Relaxed structures from a DFT study of Cu on Al's site in YAl3N4 (Cm)

They can include metastable forms and reference structures, such as a clean host or a free molecule. Learned potentials proposed many of the starting structures, and made any amorphous part.

A periodic cell (Al26CuN36Y9, charge -2), relaxed in r2SCAN:
72
Lattice="0 -9.8123 0 9.1326 0 5.0285 -8.6343 -4.9061 5.0669" pbc="T T T"
Y 0.003 -9.813 0.028
N 0.162 -8.106 1.28
N 0.135 -4.908 1.312
N 0.163 -1.707 1.279
Al 1.865 -8.117 2.049
Al 1.864 -1.692 2.05
Al 1.843 -4.905 2.057
Al -1.348 -8.145 2.371
Al -1.35 -4.907 2.433
Al -1.347 -1.667 2.37
N -1.344 -9.812 3.15
N 4.669 -8.186 3.427
N -1.247 -6.539 3.42
N 4.689 -4.907 3.443
N -1.246 -3.274 3.42
N 4.67 -1.629 3.427
N 1.367 -7.961 3.851
N 1.232 -4.902 3.923
N 1.363 -1.84 3.852
N -4.488 -9.812 4.039
N 7.189 -9.812 3.978
N 7.126 -6.57 4.004
N -4.604 -6.526 3.967
N -4.603 -3.286 3.967
N 7.127 -3.242 4.004
Cu 0.704 -9.806 4.058
Al 0.383 -6.526 4.422
Al 0.383 -3.281 4.422
Al -5.439 -11.431 4.51
Al -5.439 -8.194 4.51
Al 6.267 -8.186 4.486
Al -5.512 -4.906 4.486
Al 6.281 -4.906 4.492
Al 6.268 -1.626 4.485
Y -2.444 -9.813 5.015
Y 3.149 -4.91 5.008
Y -2.695 -13.079 5.066
Y 3.16 -11.421 5.058
Y 3.159 -8.209 5.059
Y -2.694 -6.548 5.068
N -2.556 -11.44 6.409
N -2.555 -8.188 6.41
N 3.342 -6.529 6.374
N -2.57 -4.907 6.418
N 3.341 -3.289 6.372
N -5.78 -11.422 6.498
N 3.402 -9.816 6.477
N -5.78 -8.202 6.499
N 5.994 -8.141 6.468
N -5.824 -4.905 6.489
N 6.01 -4.907 6.506
N 5.995 -1.672 6.467
N 0.094 -6.544 6.563
N 0.094 -3.267 6.563
N 0.077 -9.814 7.024
Al 5.045 -6.538 7.114
Al 5.045 -3.275 7.114
Al -0.883 -11.433 7.227
Al 5.14 -9.812 7.175
Al -0.881 -8.192 7.227
Al -0.867 -4.906 7.178
Al -4.046 -11.439 7.511
Al -4.046 -8.188 7.51
Al 1.891 -6.547 7.516
Al -4.081 -4.907 7.505
Al 1.891 -3.271 7.515
Al 1.902 -9.816 7.568
N 2.105 -11.477 8.526
N 2.104 -8.154 8.526
N 2.001 -4.909 8.5
Y 0.496 -11.416 10.005
Y 0.496 -8.21 10.007
